Relaxed structures from a DFT study of these cases:
- tetrakis(dimethylamido)hafnium adsorbed on a full inhibitor layer of (dimethylamino)dimethyl(octyl)silane (bound by SiMe2(nOct)(NMe2) → SiC12H28N* + ½ H2; 1.3 per nm²) on bare Cu(111)
- the reaction Hf(NMe2)4 → Hf(NMe2)3* + NMe2* (Hf(NMe2)4 = tetrakis(dimethylamido)hafnium) at a full inhibitor layer of (dimethylamino)dimethyl(octyl)silane (bound by SiMe2(nOct)(NMe2) → SiC12H28N* + ½ H2; 1.3 per nm²) on bare Cu(111)
- the reaction Hf(NMe2)4 → C8H23HfN4* + H* (by C-H scission; Hf(NMe2)4 = tetrakis(dimethylamido)hafnium) at a full inhibitor layer of (dimethylamino)dimethyl(octyl)silane (bound by SiMe2(nOct)(NMe2) → SiC12H28N* + ½ H2; 1.3 per nm²) on bare Cu(111)
- the reaction [C12H28NSi]* + Hf(NMe2)4 → NMe2* + [C12H28NSi]Hf(NMe2)3* (Hf(NMe2)4 = tetrakis(dimethylamido)hafnium) at a full inhibitor layer of (dimethylamino)dimethyl(octyl)silane (bound by SiMe2(nOct)(NMe2) → SiC12H28N* + ½ H2; 1.3 per nm²) on bare Cu(111)
- tetrakis(dimethylamido)hafnium adsorbed on a full inhibitor layer of (dimethylamino)dimethyl(octyl)silane (bound by SiMe2(nOct)(NMe2) → SiC12H28N* + ½ H2; 1.3 per nm²), less one molecule per cell, on bare Cu(111)
- the reaction Hf(NMe2)4 → C8H23HfN4* + H* (by C-H scission; Hf(NMe2)4 = tetrakis(dimethylamido)hafnium) at a full inhibitor layer of (dimethylamino)dimethyl(octyl)silane (bound by SiMe2(nOct)(NMe2) → SiC12H28N* + ½ H2; 1.3 per nm²), less one molecule per cell, on bare Cu(111)

They can include metastable forms and reference structures, such as a clean host or a free molecule. Learned potentials proposed many of the starting structures, and made any amorphous part.

A slab (C20Cu108H52HfN5Si), relaxed in r2SCAN+rVV10 with the first 54 atoms held:
187
Lattice="13.0813 0 0 -6.5407 11.3288 0 0 0 27.5" pbc="T T F"
Cu 2.907 0 6
Cu 7.267 0 6
Cu 11.628 0 6
Cu 0.727 1.259 6
Cu 5.087 1.259 6
Cu 9.448 1.259 6
Cu -1.454 2.518 6
Cu 2.907 2.518 6
Cu 7.267 2.518 6
Cu 0.727 3.776 6
Cu 5.087 3.776 6
Cu 9.448 3.776 6
Cu -1.454 5.035 6
Cu 2.907 5.035 6
Cu 7.267 5.035 6
Cu -3.634 6.294 6
Cu 0.727 6.294 6
Cu 5.087 6.294 6
Cu -1.454 7.553 6
Cu 2.907 7.553 6
Cu 7.267 7.553 6
Cu -3.634 8.811 6
Cu 0.727 8.811 6
Cu 5.087 8.811 6
Cu -5.814 10.07 6
Cu -1.453 10.07 6
Cu 2.907 10.07 6
Cu 1.454 0 8.055
Cu 5.814 0 8.055
Cu 10.174 0 8.055
Cu -0.727 1.259 8.055
Cu 3.634 1.259 8.055
Cu 7.994 1.259 8.055
Cu 1.454 2.518 8.055
Cu 5.814 2.518 8.055
Cu 10.174 2.518 8.055
Cu -0.727 3.776 8.055
Cu 3.634 3.776 8.055
Cu 7.994 3.776 8.055
Cu -2.907 5.035 8.055
Cu 1.454 5.035 8.055
Cu 5.814 5.035 8.055
Cu -0.727 6.294 8.055
Cu 3.634 6.294 8.055
Cu 7.994 6.294 8.055
Cu -2.907 7.553 8.055
Cu 1.454 7.553 8.055
Cu 5.814 7.553 8.055
Cu -5.087 8.811 8.055
Cu -0.727 8.811 8.055
Cu 3.634 8.811 8.055
Cu -2.907 10.07 8.055
Cu 1.454 10.07 8.055
Cu 5.814 10.07 8.055
Cu 2.166 1.242 10.076
Cu 6.54 1.229 10.099
Cu 10.888 1.234 10.083
Cu -0.01 2.497 10.076
Cu 4.35 2.516 10.07
Cu 8.707 2.502 10.08
Cu 2.186 3.784 10.12
Cu 6.537 3.772 10.083
Cu 10.883 3.75 10.078
Cu -0.008 5.033 10.081
Cu -2.196 6.285 10.115
Cu 2.179 6.256 10.14
Cu 6.521 6.27 10.1
Cu 4.374 7.515 10.107
Cu 8.731 7.513 10.121
Cu 0.003 7.551 10.057
Cu -2.171 8.808 10.11
Cu 2.157 8.789 10.097
Cu 6.542 8.786 10.081
Cu -0.033 10.043 10.136
Cu 4.355 10.048 10.073
Cu -4.374 10.055 10.069
Cu -2.186 11.298 10.119
Cu 2.154 11.313 10.093
Cu 6.529 11.314 10.085
Cu 4.338 5.038 10.152
Cu 8.725 5.052 10.154
Cu 0.7 1.236 12.129
Cu 9.436 1.238 12.114
Cu 5.064 1.282 12.075
Cu 2.881 2.468 12.083
Cu 7.267 2.487 12.119
Cu 11.609 2.468 12.116
Cu 0.691 3.732 12.087
Cu 5.089 3.735 12.092
Cu 9.432 3.738 12.114
Cu -1.458 4.955 12.065
Cu 7.275 5.006 12.132
Cu 0.689 6.29 12.123
Cu -1.438 7.544 12.104
Cu 2.92 7.533 12.086
Cu 7.278 7.544 12.096
Cu -3.65 8.813 12.091
Cu 5.091 8.809 12.092
Cu 2.933 10.056 12.08
Cu 7.252 10.057 12.11
Cu -3.692 11.318 12.117
Cu 5.081 11.31 12.122
Cu 0.735 8.798 12.201
Cu 0.714 11.278 12.183
Cu 2.857 4.986 12.35
Cu 5.107 6.265 12.254
Cu -1.541 10.078 12.299
Cu -3.573 6.32 12.418
H -0.143 7.45 13.158
C 0.187 10.226 13.976
C 5.499 5.985 14.193
H 2.579 7.835 14.259
H 0.745 9.326 14.26
N -1.192 10.167 14.327
H 5.3 0.959 14.441
H 6.089 5.088 14.417
H -1.181 5.432 14.352
H 7.527 8.818 14.378
H 0.703 11.098 14.403
H 2.677 2.649 14.457
H 10.566 4.267 14.5
N -3.093 6.314 14.531
H 6.096 6.839 14.528
H 2.881 10.331 14.528
N 2.823 4.758 14.585
H 4.842 8.839 14.599
H 4.327 3.264 14.656
H 0.807 4.147 14.683
Hf -2.468 8.417 14.747
H 11.603 0.05 14.837
H 8.322 5.03 14.763
C -2.143 5.247 14.839
H 1.053 5.897 14.801
H 9.564 1.487 14.876
H 3.82 0.14 14.984
C 4.908 0.076 14.976
C 3.287 3.411 14.962
H 7.974 6.747 14.996
H 7.67 2.699 15.079
C 1.455 4.927 15.1
Si 3.966 6.002 15.203
C 8.715 5.972 15.168
C 3.124 7.67 15.206
H -5.75 10.364 15.19
C 7.683 9.331 15.335
C 4.106 8.822 15.42
C 3.417 10.173 15.479
C 10.902 0.017 15.685
N -4.01 9.285 15.74
C 10.179 1.356 15.779
H 10.913 2.17 15.755
H -1.962 5.169 15.921
H 5.285 0.115 16.007
H 3.207 3.249 16.046
H 2.357 7.685 15.989
C 7.355 2.834 16.119
H 7.035 8.858 16.088
H 6.816 3.782 16.174
H 1.422 4.849 16.197
H 0.314 9.459 16.24
H 8.823 5.837 16.255
H 4.681 8.665 16.342
H 2.653 10.146 16.264
H 6.646 2.036 16.355
N -1.308 8.122 16.419
H 4.97 11.184 16.585
H 9.205 3.645 16.881
C 9.326 1.504 17.037
C 4.334 5.593 17.003
C -0.166 8.813 16.971
C -3.862 9.958 17.019
H -4.184 11.008 16.95
H 8.624 0.665 17.12
C 8.531 2.806 17.088
H 4.877 4.653 17.122
H -2.819 6.826 17.14
H 0.59 8.103 17.34
H 4.962 6.382 17.426
H -2.826 9.945 17.355
C -1.879 7.279 17.456
H 3.426 5.539 17.612
H -1.193 6.471 17.75
H -0.453 9.432 17.838
H -4.483 9.483 17.793
H 9.983 1.438 17.912
H 8.154 2.961 18.104
H -2.091 7.865 18.364

A slab (C12Cu108H28NSi), relaxed in r2SCAN+rVV10 with the first 54 atoms held:
150
Lattice="13.0813 0 0 -6.5407 11.3288 0 0 0 25" pbc="T T F"
Cu 2.907 0 6
Cu 7.267 0 6
Cu 11.628 0 6
Cu 0.727 1.259 6
Cu 5.087 1.259 6
Cu 9.448 1.259 6
Cu -1.454 2.518 6
Cu 2.907 2.518 6
Cu 7.267 2.518 6
Cu 0.727 3.776 6
Cu 5.087 3.776 6
Cu 9.448 3.776 6
Cu -1.454 5.035 6
Cu 2.907 5.035 6
Cu 7.267 5.035 6
Cu -3.634 6.294 6
Cu 0.727 6.294 6
Cu 5.087 6.294 6
Cu -1.454 7.553 6
Cu 2.907 7.553 6
Cu 7.267 7.553 6
Cu -3.634 8.811 6
Cu 0.727 8.811 6
Cu 5.087 8.811 6
Cu -5.814 10.07 6
Cu -1.453 10.07 6
Cu 2.907 10.07 6
Cu 1.454 0 8.056
Cu 5.814 0 8.056
Cu 10.174 0 8.056
Cu -0.727 1.259 8.056
Cu 3.634 1.259 8.056
Cu 7.994 1.259 8.056
Cu 1.454 2.518 8.056
Cu 5.814 2.518 8.056
Cu 10.174 2.518 8.056
Cu -0.727 3.776 8.056
Cu 3.634 3.776 8.056
Cu 7.994 3.776 8.056
Cu -2.907 5.035 8.056
Cu 1.454 5.035 8.056
Cu 5.814 5.035 8.056
Cu -0.727 6.294 8.056
Cu 3.634 6.294 8.056
Cu 7.994 6.294 8.056
Cu -2.907 7.553 8.056
Cu 1.454 7.553 8.056
Cu 5.814 7.553 8.056
Cu -5.087 8.811 8.056
Cu -0.727 8.811 8.056
Cu 3.634 8.811 8.056
Cu -2.907 10.07 8.056
Cu 1.454 10.07 8.056
Cu 5.814 10.07 8.056
Cu 2.168 1.241 10.087
Cu 6.533 1.246 10.089
Cu 10.895 1.252 10.096
Cu -0.003 2.506 10.091
Cu 4.349 2.499 10.079
Cu 8.716 2.509 10.095
Cu 2.19 3.787 10.14
Cu 6.54 3.775 10.094
Cu 10.893 3.768 10.096
Cu -0.007 5.022 10.094
Cu 4.343 5.038 10.146
Cu 8.698 5.028 10.121
Cu -2.185 6.282 10.093
Cu 2.187 6.259 10.14
Cu 6.531 6.282 10.093
Cu -0.003 7.539 10.094
Cu 4.362 7.526 10.115
Cu 8.705 7.536 10.109
Cu -2.187 8.794 10.097
Cu 2.171 8.799 10.088
Cu 6.537 8.793 10.099
Cu -4.365 10.055 10.094
Cu -0.009 10.059 10.098
Cu 4.348 10.061 10.088
Cu -2.19 11.309 10.094
Cu 2.168 11.322 10.094
Cu 6.533 11.316 10.094
Cu 0.714 1.242 12.135
Cu 5.082 1.214 12.123
Cu 9.438 1.242 12.132
Cu 2.889 2.466 12.102
Cu 7.267 2.483 12.128
Cu 11.614 2.506 12.134
Cu 5.088 3.696 12.07
Cu 0.702 3.754 12.122
Cu 9.433 3.764 12.132
Cu -1.464 5.017 12.136
Cu -3.626 6.279 12.132
Cu 0.702 6.278 12.125
Cu -1.461 7.535 12.14
Cu 2.888 7.56 12.109
Cu -3.642 8.793 12.141
Cu 0.712 8.793 12.133
Cu 5.076 8.838 12.099
Cu -1.466 10.044 12.139
Cu 2.888 10.069 12.123
Cu 7.265 10.062 12.137
Cu -3.644 11.3 12.135
Cu 0.713 11.306 12.138
Cu 5.082 11.326 12.124
Cu 7.243 5.019 12.183
Cu 5.115 6.299 12.197
Cu 7.268 7.55 12.153
Cu 2.92 5.016 12.358
C 6.001 6.08 14.004
H 6.558 5.165 14.268
H 6.628 6.913 14.361
H 3.021 8.006 14.379
H 2.918 2.841 14.499
N 3.222 4.939 14.549
H 5.319 9.007 14.488
H 10.424 1.674 14.631
H 4.617 3.331 14.578
H 9.541 3.829 14.738
H 3.328 10.483 14.677
H 12.23 0.066 14.819
H 1.185 4.462 14.822
H 1.535 6.193 14.841
C 3.611 3.568 14.94
Si 4.488 6.119 15.097
H 7.963 3.197 15.189
C 1.903 5.217 15.157
C 3.682 7.804 15.24
C 4.67 8.962 15.381
C 8.805 3.798 15.549
C 3.987 10.313 15.545
C 10.873 1.521 15.624
C 11.516 0.138 15.653
H 11.657 2.283 15.713
H 8.455 4.823 15.699
H 3.589 3.444 16.03
H 3.016 7.781 16.113
H 5.348 8.788 16.227
H 1.951 5.184 16.254
H 3.33 10.282 16.421
H 8.935 1.146 16.491
H 12.108 0.023 16.57
C 9.819 1.757 16.702
C 9.398 3.22 16.828
H 5.585 4.683 16.837
C 5.016 5.615 16.829
H 10.267 3.818 17.126
H 5.666 6.393 17.237
H 4.17 5.505 17.513
H 8.668 3.314 17.639
H 10.21 1.413 17.668

A slab (C20Cu108H52HfN5Si), relaxed in r2SCAN+rVV10 with the first 54 atoms held:
187
Lattice="13.0813 0 0 -6.5407 11.3288 0 0 0 27.5" pbc="T T F"
Cu 2.907 0 6
Cu 7.267 0 6
Cu 11.628 0 6
Cu 0.727 1.259 6
Cu 5.087 1.259 6
Cu 9.448 1.259 6
Cu -1.454 2.518 6
Cu 2.907 2.518 6
Cu 7.267 2.518 6
Cu 0.727 3.776 6
Cu 5.087 3.776 6
Cu 9.448 3.776 6
Cu -1.454 5.035 6
Cu 2.907 5.035 6
Cu 7.267 5.035 6
Cu -3.634 6.294 6
Cu 0.727 6.294 6
Cu 5.087 6.294 6
Cu -1.454 7.553 6
Cu 2.907 7.553 6
Cu 7.267 7.553 6
Cu -3.634 8.811 6
Cu 0.727 8.811 6
Cu 5.087 8.811 6
Cu -5.814 10.07 6
Cu -1.453 10.07 6
Cu 2.907 10.07 6
Cu 1.454 0 8.055
Cu 5.814 0 8.055
Cu 10.174 0 8.055
Cu -0.727 1.259 8.055
Cu 3.634 1.259 8.055
Cu 7.994 1.259 8.055
Cu 1.454 2.518 8.055
Cu 5.814 2.518 8.055
Cu 10.174 2.518 8.055
Cu -0.727 3.776 8.055
Cu 3.634 3.776 8.055
Cu 7.994 3.776 8.055
Cu -2.907 5.035 8.055
Cu 1.454 5.035 8.055
Cu 5.814 5.035 8.055
Cu -0.727 6.294 8.055
Cu 3.634 6.294 8.055
Cu 7.994 6.294 8.055
Cu -2.907 7.553 8.055
Cu 1.454 7.553 8.055
Cu 5.814 7.553 8.055
Cu -5.087 8.811 8.055
Cu -0.727 8.811 8.055
Cu 3.634 8.811 8.055
Cu -2.907 10.07 8.055
Cu 1.454 10.07 8.055
Cu 5.814 10.07 8.055
Cu 2.171 1.247 10.076
Cu 6.54 1.242 10.097
Cu 10.892 1.235 10.094
Cu -0.009 2.496 10.076
Cu 4.357 2.514 10.081
Cu 8.709 2.508 10.09
Cu 2.19 3.788 10.127
Cu 6.534 3.777 10.085
Cu 10.883 3.755 10.082
Cu -0.013 5.021 10.061
Cu 8.727 5.053 10.148
Cu -2.197 6.3 10.138
Cu 2.2 6.263 10.11
Cu 6.51 6.277 10.126
Cu 4.377 7.525 10.122
Cu 8.717 7.509 10.113
Cu 0.009 7.555 10.076
Cu -2.179 8.811 10.112
Cu 2.159 8.788 10.101
Cu 6.54 8.791 10.089
Cu 4.345 10.047 10.101
Cu -4.376 10.065 10.066
Cu -0.028 10.051 10.134
Cu -2.178 11.299 10.126
Cu 2.176 11.321 10.066
Cu 6.532 11.31 10.087
Cu 4.341 5.04 10.18
Cu 0.733 6.241 12.044
Cu 7.281 0.032 12.123
Cu 0.698 1.236 12.121
Cu 5.09 1.259 12.117
Cu 9.457 1.269 12.125
Cu 2.9 2.464 12.086
Cu 7.271 2.513 12.132
Cu 11.617 2.484 12.126
Cu 0.69 3.722 12.084
Cu 5.096 3.729 12.116
Cu 9.447 3.762 12.125
Cu -1.442 4.98 12.072
Cu 7.283 5.012 12.125
Cu 2.925 7.504 12.093
Cu -1.389 7.551 12.11
Cu 7.251 7.55 12.12
Cu -3.695 8.816 12.06
Cu 5.082 8.809 12.127
Cu 2.916 10.064 12.125
Cu 7.243 10.054 12.134
Cu -3.688 11.325 12.109
Cu 5.081 11.309 12.135
Cu 0.724 8.767 12.239
Cu 5.093 6.249 12.34
Cu -1.557 10.105 12.291
Cu 2.856 4.964 12.375
Cu -3.577 6.337 12.4
H 1.491 10.124 13.004
C -0.435 8.456 13.962
H -0.985 7.502 14.177
N -1.268 9.62 14.249
C 5.266 5.971 14.321
H 2.379 7.81 14.318
H 2.508 2.602 14.442
H 5.862 5.076 14.534
H -1.428 5.437 14.54
N -3.304 6.407 14.489
H 0.609 4.078 14.601
N 2.624 4.706 14.616
H 0.435 8.401 14.623
H 1.463 0.312 14.742
H 9.69 1.415 14.691
H 10.269 4.357 14.7
H 0.843 5.828 14.717
H 5.852 6.832 14.658
H 0.31 10.967 14.662
H 3.191 0.018 14.837
H 4.136 3.226 14.762
H 8.004 5.287 14.813
H 7.79 7.022 14.774
Hf -3.002 8.532 14.836
H 4.53 8.84 14.752
H 2.534 10.294 14.836
C 3.077 3.358 15.001
C 1.23 4.863 15.05
C -2.426 5.346 14.978
C 8.466 6.233 15.115
C -0.626 10.609 15.108
H 5.263 0.148 15.226
H 8.006 3.046 15.233
H 6.441 9.758 15.152
H 4.89 11.199 15.208
Si 3.714 5.962 15.297
C 2.854 7.62 15.295
C -4.303 11.121 15.33
N -4.558 9.694 15.377
C 3.821 8.767 15.589
C 3.123 10.11 15.744
C 9.959 1.308 15.754
C 7.197 9.438 15.88
C 4.08 11.279 15.943
H 10.69 2.102 15.952
H 2.044 7.608 16.038
H 2.925 3.174 16.074
H 1.131 4.793 16.144
H -2.338 5.385 16.074
H 7.041 8.38 16.092
H -0.408 10.186 16.097
H 8.534 6.253 16.215
H 2.256 0.235 16.34
H 7.953 0.795 16.349
C 8.129 2.93 16.319
H -0.687 7.028 16.308
H 4.419 8.555 16.485
C 8.709 1.551 16.586
H 6.031 2.502 16.649
H 8.857 3.688 16.626
H 2.406 10.052 16.571
H 6.454 4.208 16.813
N -2.323 8.293 16.768
H 7.012 9.996 16.811
H 4.549 11.214 16.934
C 6.801 3.192 17.007
C 3.958 5.556 17.121
C -1.11 7.588 17.142
H 4.379 4.567 17.3
H -0.331 8.281 17.503
H 4.64 6.283 17.571
H 8.933 1.437 17.656
H 3.011 5.624 17.664
H -3.781 9.48 17.71
C -2.847 8.971 17.94
H -1.3 6.874 17.958
H 6.88 3.067 18.091
H -2.134 9.716 18.327
H -3.034 8.259 18.758

A slab (C20Cu108H52HfN5Si), relaxed in r2SCAN+rVV10 with the first 54 atoms held:
187
Lattice="13.0813 0 0 -6.5407 11.3288 0 0 0 27.5" pbc="T T F"
Cu 2.907 0 6
Cu 7.267 0 6
Cu 11.628 0 6
Cu 0.727 1.259 6
Cu 5.087 1.259 6
Cu 9.448 1.259 6
Cu -1.454 2.518 6
Cu 2.907 2.518 6
Cu 7.267 2.518 6
Cu 0.727 3.776 6
Cu 5.087 3.776 6
Cu 9.448 3.776 6
Cu -1.454 5.035 6
Cu 2.907 5.035 6
Cu 7.267 5.035 6
Cu -3.634 6.294 6
Cu 0.727 6.294 6
Cu 5.087 6.294 6
Cu -1.454 7.553 6
Cu 2.907 7.553 6
Cu 7.267 7.553 6
Cu -3.634 8.811 6
Cu 0.727 8.811 6
Cu 5.087 8.811 6
Cu -5.814 10.07 6
Cu -1.453 10.07 6
Cu 2.907 10.07 6
Cu 1.454 0 8.055
Cu 5.814 0 8.055
Cu 10.174 0 8.055
Cu -0.727 1.259 8.055
Cu 3.634 1.259 8.055
Cu 7.994 1.259 8.055
Cu 1.454 2.518 8.055
Cu 5.814 2.518 8.055
Cu 10.174 2.518 8.055
Cu -0.727 3.776 8.055
Cu 3.634 3.776 8.055
Cu 7.994 3.776 8.055
Cu -2.907 5.035 8.055
Cu 1.454 5.035 8.055
Cu 5.814 5.035 8.055
Cu -0.727 6.294 8.055
Cu 3.634 6.294 8.055
Cu 7.994 6.294 8.055
Cu -2.907 7.553 8.055
Cu 1.454 7.553 8.055
Cu 5.814 7.553 8.055
Cu -5.087 8.811 8.055
Cu -0.727 8.811 8.055
Cu 3.634 8.811 8.055
Cu -2.907 10.07 8.055
Cu 1.454 10.07 8.055
Cu 5.814 10.07 8.055
Cu 2.169 1.241 10.076
Cu 6.543 1.238 10.101
Cu 10.891 1.241 10.081
Cu -0.008 2.498 10.079
Cu 4.354 2.518 10.075
Cu 8.719 2.493 10.105
Cu 2.185 3.786 10.126
Cu 6.537 3.777 10.085
Cu 10.884 3.758 10.087
Cu -0.01 5.024 10.073
Cu -2.207 6.279 10.105
Cu 2.188 6.258 10.127
Cu 6.514 6.274 10.111
Cu 4.368 7.517 10.117
Cu 8.729 7.517 10.124
Cu 0.006 7.553 10.084
Cu -2.175 8.817 10.099
Cu 2.176 8.809 10.111
Cu 6.541 8.789 10.086
Cu 4.358 10.049 10.072
Cu -4.376 10.059 10.069
Cu -0.032 10.055 10.119
Cu -2.183 11.301 10.127
Cu 2.159 11.317 10.088
Cu 6.511 11.314 10.11
Cu 4.335 5.041 10.165
Cu 8.722 5.055 10.158
Cu 0.706 1.237 12.128
Cu 5.065 1.279 12.088
Cu 2.885 2.468 12.081
Cu 7.27 2.492 12.123
Cu 11.621 2.501 12.113
Cu 0.69 3.737 12.091
Cu 5.095 3.735 12.102
Cu 9.44 3.752 12.124
Cu -1.446 4.998 12.08
Cu 7.278 5.009 12.136
Cu 0.695 6.286 12.09
Cu -1.449 7.535 12.077
Cu 2.893 7.534 12.101
Cu 7.281 7.545 12.105
Cu -3.657 8.819 12.089
Cu 5.097 8.786 12.097
Cu 2.94 10.058 12.121
Cu 7.25 10.058 12.114
Cu -3.678 11.314 12.125
Cu 9.439 1.249 12.171
Cu 0.721 8.807 12.159
Cu 0.695 11.287 12.158
Cu 5.085 11.317 12.185
Cu 5.097 6.26 12.285
Cu -1.534 10.043 12.301
Cu 2.853 4.986 12.359
Cu -3.576 6.33 12.434
H 3.609 11.298 13.088
C 0.179 10.082 13.917
C 5.412 5.98 14.24
H 0.671 9.13 14.179
H 2.552 7.887 14.309
N -1.186 10.125 14.324
H 0.776 10.903 14.338
H 5.449 0.915 14.437
H 2.582 2.632 14.431
H -1.243 5.503 14.416
H 7.424 8.855 14.403
H 6.022 5.099 14.461
N -3.163 6.364 14.548
H 0.708 4.152 14.634
H 10.52 4.324 14.573
N 2.734 4.74 14.578
H 5.988 6.851 14.573
H 4.228 3.238 14.695
H 4.704 8.924 14.704
H 8.242 5.089 14.752
H 0.975 5.9 14.754
Hf -2.568 8.473 14.752
C -2.207 5.315 14.899
C 5.028 0.059 14.991
H 3.948 0.192 15.049
C 3.178 3.387 14.962
H 7.898 6.808 14.963
H 9.117 1.664 15.112
H 7.031 3.104 15.13
C 1.358 4.925 15.063
H -5.845 10.441 15.139
H 11.344 0.164 15.219
Si 3.869 5.974 15.231
C 8.633 6.031 15.16
H 2.688 10.331 15.203
C 3.052 7.651 15.264
C 7.592 9.417 15.329
C 4.066 8.752 15.586
N -4.096 9.395 15.719
H 5.456 0.072 16.003
H 3.056 3.218 16.041
H -2.042 5.269 15.984
H 2.26 7.643 16.023
C 3.405 10.059 15.985
H 6.957 8.981 16.115
C 8.966 1.523 16.193
C 7.018 3.13 16.227
H 1.3 4.848 16.16
H 0.307 9.354 16.214
C 4.381 11.209 16.192
H 8.224 0.722 16.295
H 8.715 5.903 16.251
N -1.423 8.164 16.434
H 4.741 8.433 16.39
H 6.684 4.122 16.535
H 6.271 2.404 16.56
H 9.084 3.623 16.599
C 10.274 1.097 16.848
H 10.975 1.94 16.832
C 8.391 2.797 16.79
H 5.224 10.87 16.807
H -4.243 11.176 16.844
H 2.817 9.897 16.9
C 4.162 5.543 17.043
C -0.234 8.787 16.968
C -3.934 10.126 16.964
H 4.633 4.57 17.185
H -3.015 6.987 17.184
H -2.896 10.114 17.295
H 0.457 8.033 17.376
H 4.818 6.29 17.496
C -2.053 7.396 17.496
H 3.225 5.55 17.609
H -1.419 6.56 17.827
H -0.475 9.468 17.802
H -4.558 9.695 17.76
H 10.08 0.879 17.906
H 8.33 2.697 17.88
H -2.238 8.027 18.378

A slab (C12Cu108H28NSi), relaxed in r2SCAN+rVV10 with the first 54 atoms held:
150
Lattice="13.0813 0 0 -6.5407 11.3288 0 0 0 25" pbc="T T F"
Cu 2.907 0 6
Cu 7.267 0 6
Cu 11.628 0 6
Cu 0.727 1.259 6
Cu 5.087 1.259 6
Cu 9.448 1.259 6
Cu -1.454 2.518 6
Cu 2.907 2.518 6
Cu 7.267 2.518 6
Cu 0.727 3.776 6
Cu 5.087 3.776 6
Cu 9.448 3.776 6
Cu -1.454 5.035 6
Cu 2.907 5.035 6
Cu 7.267 5.035 6
Cu -3.634 6.294 6
Cu 0.727 6.294 6
Cu 5.087 6.294 6
Cu -1.454 7.553 6
Cu 2.907 7.553 6
Cu 7.267 7.553 6
Cu -3.634 8.811 6
Cu 0.727 8.811 6
Cu 5.087 8.811 6
Cu -5.814 10.07 6
Cu -1.453 10.07 6
Cu 2.907 10.07 6
Cu 1.454 0 8.056
Cu 5.814 0 8.056
Cu 10.174 0 8.056
Cu -0.727 1.259 8.056
Cu 3.634 1.259 8.056
Cu 7.994 1.259 8.056
Cu 1.454 2.518 8.056
Cu 5.814 2.518 8.056
Cu 10.174 2.518 8.056
Cu -0.727 3.776 8.056
Cu 3.634 3.776 8.056
Cu 7.994 3.776 8.056
Cu -2.907 5.035 8.056
Cu 1.454 5.035 8.056
Cu 5.814 5.035 8.056
Cu -0.727 6.294 8.056
Cu 3.634 6.294 8.056
Cu 7.994 6.294 8.056
Cu -2.907 7.553 8.056
Cu 1.454 7.553 8.056
Cu 5.814 7.553 8.056
Cu -5.087 8.811 8.056
Cu -0.727 8.811 8.056
Cu 3.634 8.811 8.056
Cu -2.907 10.07 8.056
Cu 1.454 10.07 8.056
Cu 5.814 10.07 8.056
Cu 2.168 1.242 10.085
Cu 6.533 1.244 10.087
Cu 10.894 1.252 10.098
Cu -0.004 2.507 10.089
Cu 4.349 2.501 10.081
Cu 8.716 2.509 10.094
Cu 2.189 3.788 10.139
Cu 6.538 3.776 10.093
Cu 10.891 3.769 10.095
Cu -0.008 5.024 10.093
Cu 4.34 5.037 10.146
Cu 8.694 5.03 10.121
Cu -2.185 6.283 10.093
Cu 2.187 6.261 10.141
Cu 6.527 6.283 10.093
Cu -0.003 7.54 10.093
Cu 4.363 7.524 10.123
Cu 8.709 7.538 10.101
Cu -2.186 8.795 10.097
Cu 2.172 8.798 10.088
Cu 6.533 8.795 10.096
Cu -4.365 10.056 10.093
Cu -0.008 10.059 10.097
Cu 4.347 10.061 10.091
Cu -2.19 11.31 10.094
Cu 2.168 11.322 10.096
Cu 6.531 11.317 10.095
Cu 0.713 1.245 12.13
Cu 5.081 1.216 12.124
Cu 9.436 1.244 12.135
Cu 2.888 2.467 12.101
Cu 7.263 2.481 12.119
Cu 11.611 2.511 12.131
Cu 5.082 3.698 12.072
Cu 0.696 3.755 12.118
Cu 9.428 3.767 12.131
Cu -1.469 5.019 12.139
Cu -3.628 6.283 12.128
Cu 0.698 6.281 12.123
Cu -1.462 7.538 12.141
Cu 2.889 7.56 12.114
Cu 7.276 7.558 12.133
Cu -3.638 8.796 12.141
Cu 0.713 8.794 12.134
Cu 5.078 8.834 12.107
Cu -1.465 10.047 12.137
Cu 2.888 10.068 12.128
Cu 7.267 10.063 12.13
Cu -3.644 11.302 12.134
Cu 0.714 11.306 12.138
Cu 5.079 11.327 12.129
Cu 7.236 5.024 12.185
Cu 5.115 6.291 12.212
Cu 2.907 5.017 12.358
C 5.965 5.94 14.022
H 6.465 4.991 14.277
H 6.636 6.731 14.389
H 3.076 8.036 14.435
H 5.382 8.902 14.409
H 10.327 1.898 14.545
H 2.742 2.846 14.493
H 8.658 3.904 14.55
N 3.142 4.928 14.545
H 12.223 0.091 14.558
H 4.461 3.258 14.599
H 1.081 4.548 14.795
H 1.511 6.262 14.811
C 3.462 3.541 14.944
H 3.499 10.482 15.017
C 1.83 5.271 15.135
Si 4.453 6.048 15.107
C 3.75 7.778 15.267
C 4.84 8.845 15.371
C 10.295 1.925 15.647
C 8.725 3.916 15.647
C 5.408 11.294 15.62
H -2.207 3.992 15.71
C 4.316 10.235 15.708
H 9.435 1.309 15.936
H -0.675 2.023 16.014
H 7.897 3.309 16.026
H 3.415 3.42 16.034
H 8.574 4.948 15.972
C 10.067 3.361 16.1
H 5.599 8.558 16.11
H 6.315 10.923 16.112
C 11.581 1.326 16.202
H 1.864 5.241 16.233
H 3.124 7.798 16.17
H 3.876 10.225 16.714
C 4.938 5.516 16.843
H 5.474 4.566 16.855
H 10.138 3.41 17.193
H 11.494 1.243 17.293
H 5.607 6.27 17.266
H 4.077 5.433 17.512
